Relaxed structures: amorphous As24Ge11.5Si10S54.5

A learned potential made each cell by melting and quenching, and set its density. DFT then relaxed only the atoms.

A cell of the glass (As20Ge9S44Si8), relaxed in r2SCAN-D3:
81
Lattice="13.2299 0 0 0 13.2299 0 0 0 13.2299" pbc="T T T"
Si 9.718 6.217 0.389
S 4.943 12.151 0.457
S 10.413 2.255 0.631
S 1.364 2.889 1.427
Si 1.958 7.104 1.357
S 12.239 12.842 1.45
As 6.777 12.986 1.5
S 10.057 7.968 1.597
S 2.417 9.147 1.738
S 8.74 5.03 1.87
S 3.491 5.706 1.962
Si 11.004 1.103 2.279
S 0.324 6.228 2.378
As 7.296 10.756 2.352
Si 1.766 4.645 2.602
Si 9.005 6.803 3.038
S 9.277 0.326 3.351
Ge 0.758 2.147 3.438
As 9.522 11.298 3.355
S 7.162 7.704 3.708
S 11.827 2.344 3.854
S 1.471 0.116 3.976
S 5.194 12.877 4.327
S 1.767 3.823 4.561
As 6.142 10.844 4.594
S 9.98 6.544 4.917
S 12.833 10.896 5.401
As 8.35 11.455 5.579
S 3.874 7.212 5.66
Ge 8.175 7.647 5.699
As 0.102 13.087 5.754
As 5.395 5.584 6.034
S 6.533 2.202 6.308
Ge 5.2 0.356 6.438
S 0.717 7.744 6.481
S 8.743 9.552 6.724
S 3.162 1.287 6.783
S 2.865 10.97 6.781
Ge 0.796 9.883 6.949
S 9.076 3.577 7.269
S 6.953 6.663 7.291
Si 2.586 7.093 7.34
As 1.873 12.932 7.656
S 6.082 12.183 7.783
As 4.273 4.263 7.937
S 2.202 5.131 7.996
As 7.821 1.929 8.096
S 12.486 2.99 8.143
As 4.37 9.931 8.32
S 11.006 13.083 8.6
Si 10.623 3.841 8.757
S 10.819 5.98 8.852
As 11.416 9.541 9.046
S 0.313 10.353 9.037
S 3.133 8.147 9.1
Ge 11.927 1.546 9.77
As 5.583 5.255 9.793
S 4.095 0.149 10.025
S 6.662 3.222 10.061
As 8.32 11.368 10.094
As 10.8 11.605 10.296
S 10.162 2.807 10.516
Ge 4.115 11.195 10.506
S 2.634 3.118 10.789
Ge 10.634 6.581 10.977
S 7.769 0.09 11.136
S 11.541 8.61 11.108
S 0.088 1.053 11.33
As 4.128 4.543 11.723
S 8.558 6.555 11.842
S 2.29 10.725 11.79
As 3.548 1.317 11.88
As 5.737 2.619 12.108
As 8.135 10.224 12.327
Ge 5.731 10.593 12.257
S 1.766 7.226 12.457
S 4.952 8.509 12.63
Ge 11.278 0.385 12.676
S 11.529 5.511 12.71
Si 2.897 8.996 12.87
As 8.598 12.525 13.104

A cell of the glass (As18Ge9S42Si8), relaxed in r2SCAN-D3:
77
Lattice="13.0083 0 0 0 13.0083 0 0 0 13.0083" pbc="T T T"
S 11.626 3.031 0.168
Si 0.701 3.503 0.264
S 4.204 10.129 0.357
As 11.307 7.008 0.727
S 1.661 8.233 1.222
S 7.582 3.773 1.279
As 7.677 6.023 1.493
S 4.23 4.395 1.595
S 5.671 1.147 2.103
S 0.884 4.529 2.171
Ge 3.583 9.001 2.202
As 11.336 2.787 2.434
Si 5.837 3.203 2.385
S 9.673 1.188 2.56
S 10.45 7.799 2.625
S 12.868 1.204 3.023
S 11.344 11.001 2.98
Si 2.772 4.112 3.129
As 9.555 5.786 3.197
As 7.032 9.118 3.276
As 5.161 7.521 3.442
Si 11.174 0.044 3.534
As 5.724 11.163 3.539
Ge 6.877 0.388 4.023
S 2.832 2.205 4.032
As 3.369 10.635 4.006
S 6.113 3.646 4.464
S 2.895 5.654 4.62
S 8.406 6.381 5.011
Si 11.455 10.777 5.111
Si 4.572 2.379 5.29
S 12.777 6.829 5.325
As 4.25 8.772 5.443
S 10.676 3.617 5.465
As 6.482 9.928 5.544
S 10.949 12.772 5.657
S 5.258 0.486 5.765
S 0.351 10.067 5.772
S 10.214 9.321 6.024
Ge 12.084 5.044 6.45
Ge 9.157 4.861 6.552
Ge 2.608 4.771 6.679
As 12.16 8.431 6.84
S 0.707 3.685 7.027
S 4.006 3.123 7.199
S 7.574 3.8 7.539
S 6.373 7.277 7.458
S 10.652 5.79 7.996
S 2.976 6.342 8.185
As 0.689 0.193 8.6
As 5.17 5.656 8.661
Ge 6.665 8.222 9.428
S 12.57 11.363 9.391
As 6.556 1.17 9.532
As 9.031 1.558 9.496
S 5.939 10.302 9.462
S 8.893 8.08 9.729
S 2.595 12.514 9.681
Ge 8.235 3.976 9.916
S 12.915 1.742 10.081
S 6.079 3.159 10.531
S 5.479 6.788 10.639
Si 1.273 11.107 10.613
S 9.335 11.312 10.604
S 2.08 9.129 10.697
As 1.912 2.587 10.802
Ge 7.209 11.031 11.171
S 1.139 4.63 11.526
As 9.219 0.394 11.669
As 6.691 0.271 11.871
Ge 9.057 8.403 11.893
S 11.147 8.884 12.475
S 7.265 9.316 12.747
S 0.964 11.414 12.702
S 9.194 6.2 12.782
Si 2.206 9.678 12.76
S 1.976 1.843 12.973

A cell of the glass (As20Ge9S44Si8), relaxed in r2SCAN-D3:
81
Lattice="13.2299 0 0 0 13.2299 0 0 0 13.2299" pbc="T T T"
S 11.143 3.544 0.329
As 5.671 7.185 0.412
S 8.658 9.381 0.388
S 12.137 7.08 0.48
S 4.003 8.588 0.72
S 7.816 12.81 0.687
Ge 8.713 3.52 0.77
As 1.006 6.221 0.792
S 2.815 1.087 1.185
Ge 11.063 5.489 1.54
Si 1.386 12.791 1.551
S 8.875 5.644 1.761
S 11.777 10.241 1.913
S 12.707 0.37 2.15
S 1.646 11.408 3.146
Si 12.751 11.715 3.117
S 12.079 4.852 3.432
Si 11.767 9.358 3.839
S 3.948 3.665 3.868
S 10.175 7.961 4.106
As 4.409 1.47 4.243
S 0.144 8.042 4.186
As 7.45 8.305 4.756
As 11.826 6.497 4.925
As 8.007 10.746 4.972
S 11.888 11.189 4.994
S 10.368 1.915 5.056
S 2.461 0.786 5.199
S 5.012 8.812 5.176
As 8.469 3.137 5.271
As 5.536 11.099 5.353
S 2.702 6.436 5.506
S 9.318 5.169 5.813
Ge 3.848 4.556 5.908
S 5.417 1.439 6.311
As 11.859 3.09 6.298
S 5.999 5.065 6.261
As 3.325 1.277 7.227
As 7.982 8.001 7.19
Ge 5.603 8.579 7.431
S 1.777 9.292 7.418
S 2.736 3.479 7.481
Si 2.491 7.28 7.461
As 8.274 10.501 7.462
S 12.57 1.387 7.632
S 11.547 8.838 7.636
As 8.373 2.707 7.724
As 10.226 4.314 7.784
As 5.822 11.007 7.844
As 6.94 4.696 8.337
S 0.88 6.36 8.509
S 4.286 7.165 8.605
Si 0.186 8.388 8.565
As 12.896 2.716 9.41
S 5.36 3.579 9.555
Ge 11.03 9.529 9.741
S 13.005 12.311 9.803
As 10.767 12.045 10.083
S 10.777 2.507 10.218
S 9.505 7.971 10.372
S 7.49 0.811 10.607
S 13.039 8.944 10.571
S 2.469 1.044 10.66
S 7.847 10.921 10.872
As 0.237 0.934 11.053
Ge 6.749 2.862 11.129
Ge 10.703 4.549 11.366
S 6.348 7.707 11.406
As 3.096 5.881 11.483
Si 8.045 8.896 11.619
S 8.214 4.456 11.698
S 1.224 4.857 12.188
S 4.928 12.013 12.188
Si 6.448 0.271 12.405
S 10.837 11.918 12.366
Ge 3.056 13.156 12.484
Ge 2.198 8.014 12.571
Si 8.818 11.333 12.741
S 1.448 11.695 12.949
S 5.627 2.167 12.954
S 4.675 5.289 13.099

A cell of the glass (As18Ge9S43Si8), relaxed in r2SCAN-D3:
78
Lattice="13.0665 0 0 0 13.0665 0 0 0 13.0665" pbc="T T T"
S 8.698 5.059 0.23
Si 6.869 6.066 0.694
S 6.882 8.17 1.091
Ge 12.912 8.746 1.118
S 7.454 1.743 1.323
S 12.648 6.526 1.342
As 11.405 10.659 1.421
Ge 8.081 3.772 1.956
S 3.049 5.64 2.218
As 1.423 1.709 2.266
S 1.729 8.865 2.294
S 9.44 10.145 2.377
S 6.362 5.106 2.53
As 5.827 12.22 2.482
Si 1.29 6.795 2.612
S 1.904 12.599 2.789
As 3.672 2.521 2.981
As 7.731 0.621 3.338
S 9.756 3.689 3.416
As 9.47 8.086 3.393
Ge 3.904 0.17 3.615
S 5.782 10.42 3.81
S 11.58 8.169 4.209
Ge 2.933 5.343 4.446
S 0.889 6.196 4.62
S 6.781 2.264 4.655
S 3.107 3.219 5.044
Si 8.591 3.284 5.166
S 10.884 11.519 5.272
S 8.71 8.713 5.521
S 4.457 6.533 5.554
Si 10.708 9.432 5.674
Si 5.667 11.419 5.705
S 3.973 12.713 5.776
S 8.026 5.127 6.022
S 7.511 12.401 6.035
S 9.923 2.186 6.418
S 2.369 8.911 6.97
S 0.652 12.345 7.083
S 5.643 9.985 7.249
Si 11.785 11.463 7.194
Si 3.28 7.023 7.259
Ge 7.845 10.6 7.425
S 11.616 9.345 7.575
S 1.747 5.625 7.776
As 7.362 4.376 8.088
As 9.26 2.753 8.494
S 0.034 2.476 8.718
As 10.521 4.894 8.754
S 10.906 12.531 8.821
Ge 12.995 0.272 8.938
S 4.607 7.051 8.914
As 1.539 9.102 9.022
S 3.786 1.796 9.391
S 8.53 5.836 9.363
As 1.015 6.714 9.596
S 7.179 12.765 9.563
As 3.44 3.821 10.363
As 3.148 7.805 10.426
Ge 5.543 0.972 10.478
S 1.179 12.397 10.478
S 6.576 9.4 10.678
Ge 12.757 3.058 10.869
S 11.249 4.676 10.919
S 6.739 2.686 11.214
Si 6.689 11.471 11.188
S 4.909 12.418 11.895
S 11.757 1.373 11.979
S 0.117 9.268 12.021
As 11.102 10.196 11.995
As 1.688 3.656 12.145
S 5.487 5.877 12.149
S 9.915 8.234 12.089
As 5.025 3.672 12.324
Ge 7.94 9.167 12.453
As 0.368 13.063 12.493
S 8.151 11.369 12.763
As 2.288 1.477 13.029

A cell of the glass (As20Ge10S45Si8), relaxed in r2SCAN-D3:
83
Lattice="13.3379 0 0 0 13.3379 0 0 0 13.3379" pbc="T T T"
As 5.728 9.618 0.012
Si 11.291 10.952 0.242
As 0.414 6.313 0.519
S 9.052 2.379 0.586
S 10.14 5.862 0.623
Ge 6.929 3.087 0.74
S 11.603 13.007 0.675
S 5.891 1.107 0.767
S 2.198 9.935 0.839
As 3.412 4.048 0.95
As 2.854 6.442 0.964
Si 4.057 10.971 0.965
S 12.061 2.954 1.484
Si 10.177 3.917 1.527
S 6.985 6.733 1.86
As 7.049 10.667 1.867
S 11.903 10.1 2.071
Ge 0.093 4.565 2.212
Si 8.999 6.283 2.393
S 6.203 3.654 2.778
S 5.08 11.318 2.805
As 11.856 12.271 2.81
S 0.699 12.856 2.944
As 5.849 1.411 3.003
As 2.084 3.343 2.958
Ge 7.346 8.505 3.204
S 7.931 0.594 3.407
S 9.387 4.451 3.426
S 9.504 7.965 3.576
S 12.461 5.418 4.015
S 1.576 8.081 3.987
S 2.698 4.728 4.663
Ge 0.983 6.142 4.938
S 2.99 10.998 5.004
Ge 1.129 12.201 5.022
S 6.117 8.347 5.121
Si 1.68 9.444 5.596
As 7.972 0.524 5.664
S 13.173 10.562 5.849
As 5.866 12.627 6.005
S 1.441 0.697 6.22
As 5.94 1.753 6.333
Ge 7.28 7.457 6.816
S 0.088 6.423 6.962
S 9.44 8.083 6.979
S 7.073 5.245 7.228
S 2.753 8.676 7.284
S 10.293 3.171 7.46
S 11.441 13.261 7.649
Ge 0.275 0.234 8.049
S 6.285 11.806 8.036
Si 1.629 7.126 8.231
S 6.784 1.941 8.416
Si 11.323 1.789 8.682
S 6.584 8.51 8.683
As 3.154 11.749 8.783
As 10.421 4.887 8.91
S 2.976 5.63 8.939
S 0.067 2.217 9.047
Ge 8.767 8.846 8.955
As 8.024 5.481 9.301
S 0.924 11.851 9.275
Ge 5.817 0.184 9.38
S 3.629 0.513 9.53
S 9.541 10.866 9.474
S 0.688 7.779 10.016
S 10.314 1.529 10.538
As 3.624 10.179 10.708
As 7.704 3.484 10.786
S 9.668 7.844 10.755
Ge 2.005 6.145 10.897
As 6.049 10.697 11.139
As 10.18 3.696 11.162
Si 10.201 9.85 11.226
S 6.611 12.921 11.356
S 12.224 10.212 11.807
As 0.47 4.647 12.069
S 3.616 6.895 12.243
As 2.052 11.322 12.335
S 6.57 4.573 12.477
S 1.944 3.126 12.828
S 9.268 10.531 13.017
S 3.471 12.769 13.331

A cell of the glass (As20Ge9S44Si8), relaxed in r2SCAN-D3:
81
Lattice="13.2299 0 0 0 13.2299 0 0 0 13.2299" pbc="T T T"
S 6.648 10.562 0.021
Ge 0.307 1.272 0.082
Si 11.179 2.902 0.127
S 8.229 6.28 0.23
S 5.041 7.637 0.416
S 5.629 3.733 0.618
S 0.978 12.483 0.658
S 1.954 9.036 0.819
S 9.213 2.847 0.968
Ge 6.192 5.831 1.013
Si 3.03 7.193 0.978
S 10.268 10.428 1.204
S 4.393 0.296 1.436
S 12.677 2.683 1.622
Ge 8.081 10.497 1.758
S 8.05 8.478 2.735
As 10.286 8.756 2.802
As 9.414 0.177 2.891
Si 2.271 8.975 2.939
S 2.791 6.898 3.088
S 6.063 5.871 3.264
As 7.488 12.073 3.536
As 11.342 12.064 3.54
As 8.136 5.156 3.593
S 3.702 10.416 3.57
S 7.534 2.969 4.013
S 1.44 12.975 4.05
S 0.692 9.501 4.278
As 9.726 1.774 4.802
Si 2.092 11.074 4.831
As 10.387 10.206 4.874
S 0.726 2.944 5.185
S 8.316 10.906 5.266
As 5.799 3.255 5.426
S 11.484 0.039 5.538
Ge 0.38 0.785 5.72
As 8.188 6.023 5.933
S 10.12 4.82 6.14
S 5.593 12.633 6.302
Ge 3.489 0.315 6.507
S 8.744 1.094 6.726
Ge 6.546 1.303 6.76
S 6.626 4.781 6.91
S 2.551 11.267 6.852
As 13.011 5.969 7.095
As 1.166 3.842 7.175
As 12.863 9.668 7.631
As 1.331 7.775 7.718
S 0.699 0.517 7.95
S 11.164 2.263 8.006
As 3.457 3.736 8.239
As 10.183 4.306 8.336
S 11.123 8.555 8.544
S 10.112 11.755 8.625
As 3.802 1.375 8.942
S 6.003 1.818 8.882
As 13.203 2.451 8.88
S 12.063 5.406 9.044
As 0.723 10.387 9.803
Ge 8.756 0.015 9.921
Si 10.551 10.14 9.865
S 2.161 4.507 9.962
S 6.845 11.741 10.034
As 1.024 7.947 10.144
S 3.244 8.068 10.612
S 5.534 5.51 10.812
S 9.022 9.164 11.031
S 8.02 3.56 11.053
Ge 3.391 5.943 11.152
S 12.205 10.571 11.188
As 5.811 3.41 11.598
Si 8.011 10.966 11.568
S 3.872 12.214 11.69
S 11.765 1.384 11.977
S 9.33 12.481 12.14
S 10.995 4.762 12.287
S 2.195 1.936 12.432
Ge 5.759 13.099 12.735
Si 8.942 4.412 12.762
S 2.341 5.52 13.112
Si 2.9 0.036 13.223
